Relaxed structures from a DFT study of the aqueous cleavage of the Si-Si bond of SiF3-SiH3 (a cluster model of silicon) by HF2⁻; 3 further explicit waters

They can include metastable forms and fragments. Learned potentials proposed many of the starting structures.

The reactants' complex (5 F, 10 H, 3 O and 2 Si atoms, charge -1, singlet), relaxed in B3LYP-D4 in a continuum of water:
20
pbc="F F F"
F -2.731 -1.109 1
Si -1.419 -0.151 0.933
F -0.364 -1.006 1.795
F -1.9 1.047 1.902
Si -1.042 0.485 -1.264
F 0.618 1.329 0.895
F 2.6 0.195 0.607
O 0.058 3.934 0.715
O 2.079 -2.324 -0.261
O -0.625 -2.501 -0.791
H -1.206 1.958 -1.351
H 0.309 0.099 -1.719
H -2.069 -0.142 -2.134
H 1.691 0.727 0.742
H -0.548 3.991 -0.039
H 0.279 2.976 0.775
H 2.292 -1.41 0.033
H 2.611 -2.46 -1.06
H -0.976 -3.164 -0.178
H 0.343 -2.473 -0.6

The products' complex (5 F, 10 H, 3 O and 2 Si atoms, charge -1, singlet), relaxed in B3LYP-D4 in a continuum of water:
20
pbc="F F F"
F -2.174 -1.489 -2.479
Si -1.091 -0.361 -1.847
F 0.003 0.732 -1.099
F -2.375 0.566 -1.267
Si -0.259 2.06 1.976
F -0.996 0.474 -3.298
F 0.204 -1.376 -2.207
O -1.188 -1.301 -0.182
O 2.47 -0.011 -0.264
O 1.043 -1.972 0.968
H -0.79 3 0.961
H -0.385 2.681 3.32
H -1.037 0.799 1.958
H -0.314 -1.582 0.256
H -1.706 -0.833 0.492
H 1.171 1.779 1.711
H 1.684 -1.323 0.577
H 2.763 0.661 0.37
H 1.35 -2.846 0.682
H 1.627 0.339 -0.628

An intermediate (5 F, 10 H, 3 O and 2 Si atoms, charge -1, singlet), relaxed in B3LYP-D4 in a continuum of water:
20
pbc="F F F"
F 0.731 -1.397 -2.522
Si -0.219 -1.093 -1.147
F -0.607 0.398 -1.735
F 1.14 -1.049 -0.21
Si -1.546 -3.006 -1.434
F 0.947 1.285 3.175
F -1.164 -0.737 0.278
O 2.514 1.25 0.824
O -0.918 1.575 1.683
O 0.461 2.742 -0.353
H -1.162 -3.834 -2.607
H -2.971 -2.604 -1.599
H -1.465 -3.861 -0.218
H -0.516 2.119 0.953
H 2.123 1.259 1.72
H 2.209 0.405 0.449
H 0.122 1.397 2.562
H -1.088 0.707 1.251
H 0.136 2.147 -1.051
H 1.276 2.297 -0.019

An intermediate (5 F, 10 H, 3 O and 2 Si atoms, charge -1, singlet), relaxed in B3LYP-D4 in a continuum of water:
20
pbc="F F F"
F -2.79 1.055 0.321
Si -1.501 0.152 -0.356
F -0.159 -0.822 -0.931
F -2.587 -0.815 -1.254
Si -1.131 1.727 -2.113
F -1.629 -0.959 0.97
F -0.354 1.084 0.662
O 1.728 0.028 1.642
O 2.489 -0.725 -0.677
O 0.403 -2.027 2.343
H 0.316 1.925 -2.458
H -1.767 1.387 -3.43
H -1.622 3.116 -1.823
H 0.17 -2.088 3.283
H 0.924 0.547 1.313
H 1.3 -0.832 2.022
H 2.897 -0.027 -1.213
H 1.541 -0.75 -0.949
H -0.416 -1.722 1.882
H 2.188 -0.256 0.766

An intermediate (5 F, 10 H, 3 O and 2 Si atoms, charge -1, singlet), relaxed in B3LYP-D4 in a continuum of water:
20
pbc="F F F"
F -0.348 2.946 -1.099
Si -0.506 1.321 -1.291
F -2.028 1.357 -0.513
F 1.07 1.221 -1.93
Si -1.506 0.407 -3.205
F 0.351 -1.583 3.625
F 2.398 -1.767 2.632
O 2.404 -0.496 0.346
O -1.305 -0.321 2.044
O 0.066 0.4 0.056
H -1.975 -0.975 -2.902
H -0.599 0.326 -4.381
H -2.703 1.197 -3.602
H 1.045 0.052 0.151
H 3.054 0.221 0.404
H 1.379 -1.68 3.136
H -0.707 -0.824 2.661
H 2.444 -0.969 1.221
H -0.532 0.11 0.86
H -2.004 -0.943 1.788
